Relaxed crystal structures

Sr2CuTeO6 (I4/m), relaxed in r2SCAN+U:
{"group": "I4/m", "cell": {"a": 5.423, "c": 8.541}, "sites": [["Sr", "4d", 0, 0.5, 0.25], ["Cu", "2a", 0, 0, 0], ["Te", "2b", 0, 0, 0.5], ["O", "4e", 0, 0, 0.2758], ["O", "8h", 0.202, 0.3042, 0]]}

YCu3Cr4O12 (Im-3), relaxed in r2SCAN+U:
{"group": "Im-3", "cell": {"a": 7.26}, "sites": [["Y", "2a", 0, 0, 0], ["Cu", "6b", 0, 0.5, 0.5], ["Cr", "8c", 0.25, 0.25, 0.25], ["O", "24g", 0, 0.1787, 0.2985]]}

Tb3CuO6 (P-1), relaxed in r2SCAN+U:
{"group": "P-1", "cell": {"a": 3.62, "b": 5.417, "c": 6.805, "alpha": 91.36, "beta": 102.52, "gamma": 91.36}, "sites": [["Tb", "1a", 0, 0, 0], ["Tb", "2i", 0.3902, 0.4689, 0.7293], ["Cu", "1b", 0, 0, 0.5], ["O", "2i", 0.1256, 0.8, 0.3045], ["O", "2i", 0.147, 0.2861, 0.3825], ["O", "2i", 0.4829, 0.7433, 0.9819]]}
